Crystal record: Ca2YCP (P4/mmm)

This crystal was modelled from Mg2YCP (P4mm; itself a randomly generated crystal) by replacing Mg by Ca.

r2SCAN: meta-GGA DFT (VASP), gave the structure
PBEsol: plane-wave DFT (Quantum ESPRESSO), relaxed for itself
PET-OMAD-S: machine-learned potential, relaxed for itself
LDA: plane-wave DFT (VASP), at the r2SCAN geometry

Computing times, on virtual CPUs of a shared Intel Xeon server
Method | k-points | One run
r2SCAN (VASP) | 9×9×7 | not given
r2SCAN (GPAW) | 9×9×7 | 4.1 min on 2 CPUs
PBEsol (Quantum ESPRESSO) | 9×9×7 | not given
LDA (VASP) | 9×9×7 | not given
r2SCAN+rVV10 (VASP) | 9×9×7 | not given
PET-OMAD-S | n/a | under 1 s on 1 CPU
One run is the wall time to compute the 5-atom cell from scratch, at fixed geometry with those k-points, plus any analysis of its bands, orbitals and charges, which differs between methods.

The cell's proportions changed by 23% as it relaxed. A machine-learned potential finds that this structure, once disturbed, distorts and gains at least 113 meV per atom. The formation energy's elemental references include diamond-cubic C and orthorhombic P. The density of states is a broadened average over interpolated bands, and can be 20% or more from the value at the Fermi level itself.

The crystal is tetragonal, P4/mmm (No. 123), with a = 4.821 Å, c = 4.805 Å. Its sites are C 1d (1/2, 1/2, 1/2); Ca 2e (0, 1/2, 1/2); P 1a (0, 0, 0); Y 1c (1/2, 1/2, 0).

Formation energy (eV/atom): r2SCAN gives −0.590, PBEsol gives −0.458, PET-OMAD-S gives −0.460
Volume per atom (Å³): r2SCAN gives 22.34, PBEsol gives 21.57, PET-OMAD-S gives 21.66
Bulk modulus (GPa): PET-OMAD-S gives 62
Density of states at E_F (states/eV per atom): r2SCAN gives 0.11, PBEsol gives 0.17, LDA gives 0.17

It has no band gap in r2SCAN, and the states at the Fermi level are mainly Y d and C p. Local-orbital rev-vdW-DF2 in the program CP2K has no result, as it failed a test of convergence.

At 0 K, PET-OMAD-S finds it unstable, with imaginary vibration at the zone centre (down to 59i cm⁻¹).